Relaxed crystal structures

LuRuB2 (Pnma), relaxed in PBE:
{"group": "Pnma", "cell": {"a": 5.818, "b": 5.257, "c": 6.279}, "sites": [["Lu", "4c", 0.012, 0.25, 0.1661], ["Ru", "4c", 0.1811, 0.25, 0.6812], ["B", "8d", 0.1351, 0.5833, 0.464]]}

LuCrB4 (Cmmm), no spin, relaxed in PBE:
{"group": "Cmmm", "cell": {"a": 7.191, "b": 9.256, "c": 3.377}, "sites": [["Lu", "4i", 0, 0.3016, 0], ["Cr", "4g", 0.1616, 0, 0], ["B", "4h", 0.3736, 0, 0.5], ["B", "8q", 0.2251, 0.157, 0.5], ["B", "4j", 0, 0.0922, 0.5]]}

TiWB2 (Amm2), relaxed in PBE:
{"group": "Amm2", "cell": {"a": 3.08, "b": 3.184, "c": 8.434}, "sites": [["Ti", "2a", 0, 0, 0.146], ["W", "2b", 0.5, 0, 0.8532], ["B", "2a", 0, 0, 0.4396], ["B", "2b", 0.5, 0, 0.5601]]}

ZrTaB4 (P6/mmm), relaxed in PBE:
{"group": "P6/mmm", "cell": {"a": 3.133, "c": 6.848}, "sites": [["Zr", "1a", 0, 0, 0], ["Ta", "1b", 0, 0, 0.5], ["B", "4h", "1/3", "2/3", 0.2593]]}

TaNbB2 (Pmc21), relaxed in PBE:
{"group": "Pmc2_1", "cell": {"a": 3.175, "b": 4.686, "c": 6.146}, "sites": [["Ta", "2a", 0, 0.8731, 0.177], ["Nb", "2b", 0.5, 0.6264, 0.8269], ["B", "2a", 0, 0.3508, 0.0337], ["B", "2b", 0.5, 0.1472, 0.9701]]}
